Relaxed surfaces of ScPd2 (I4/mmm)

Miller indices refer to the conventional cell with roughly a = 3.3 Å, c = 8.8 Å. A slab's termination, or an adsorbate's site, needn't be the most stable one. Unless it was free, the lattice is the bulk crystal's, which may come from another functional.

A (110) slab (14 Pd and 7 Sc atoms), relaxed in r2SCAN with the first 9 atoms held:
21
Lattice="4.7108 0 0 -2.3554 4.512 0 0 0 29.0323" pbc="T T F"
Sc 0 0 12.161
Pd 2.355 1.453 12.161
Pd 0 3.059 12.161
Sc 2.355 0 14.516
Pd 0 1.453 14.516
Pd 2.355 3.059 14.516
Sc 0 0 16.872
Pd 2.355 1.453 16.872
Pd 0 3.059 16.872
Sc 0 0 7.428
Pd 2.355 1.425 7.566
Pd 0 3.087 7.566
Sc 2.355 0 9.816
Pd 0 1.43 9.78
Pd 2.355 3.082 9.78
Sc 2.355 0 19.216
Pd 0 1.43 19.252
Pd 2.355 3.082 19.252
Pd 2.355 1.425 21.466
Pd 0 3.087 21.466
Sc 0 0 21.605

A (001) slab (6 Pd and 3 Sc atoms), relaxed in r2SCAN:
9
Lattice="3.331 0 0 0 3.331 0 0 0 26.8294" pbc="T T F"
Pd 0 0 7.5
Sc 1.666 1.666 8.918
Pd 0 0 10.392
Pd 1.666 1.666 11.97
Sc 0 0 13.415
Pd 1.666 1.666 14.86
Pd 0 0 16.438
Sc 1.666 1.666 17.911
Pd 0 0 19.33

A (112) slab (14 Pd and 7 Sc atoms), relaxed in r2SCAN with the first 7 atoms held:
21
Lattice="4.7108 0 0 0 5.0898 0 0 0 28.7725" pbc="T T F"
Sc 2.355 1.82 12.298
Pd 0 3.108 12.971
Pd 2.355 4.532 13.714
Sc 0 0.73 14.386
Pd 2.355 2.018 15.058
Pd 0 3.442 15.802
Sc 2.355 4.73 16.474
Pd 0 2.681 7.749
Sc 2.355 4.225 8.102
Pd 0 0.192 8.987
Pd 2.355 1.777 9.266
Sc 0 2.898 10.281
Pd 2.355 4.344 10.746
Pd 0 0.497 11.74
Pd 0 0.962 17.033
Pd 2.355 2.205 18.027
Sc 0 3.652 18.492
Pd 2.355 4.772 19.507
Pd 0 1.267 19.786
Sc 2.355 2.324 20.671
Pd 0 3.869 21.023

A (103) slab (14 Pd and 7 Sc atoms), relaxed in r2SCAN with the first 9 atoms held:
21
Lattice="3.331 0 0 -1.6655 6.7322 0 0 0 28.3709" pbc="T T F"
Pd 1.666 5.785 11.915
Pd 1.666 1.366 11.991
Sc 0 3.576 11.953
Pd 1.666 3.313 14.147
Sc 0 1.104 14.185
Pd 0 5.626 14.224
Pd 1.666 0.841 16.38
Sc 1.666 5.364 16.418
Pd 0 3.154 16.456
Pd 0 4.118 7.49
Sc 1.666 2.003 7.617
Pd 1.666 6.449 7.554
Pd 0 1.586 9.693
Pd 1.666 3.899 9.748
Sc 0 6.097 9.708
Pd 0 5.04 18.623
Pd 0 0.621 18.678
Sc 1.666 2.842 18.663
Sc 1.666 0.204 20.754
Pd 0 2.49 20.816
Pd 1.666 4.822 20.881
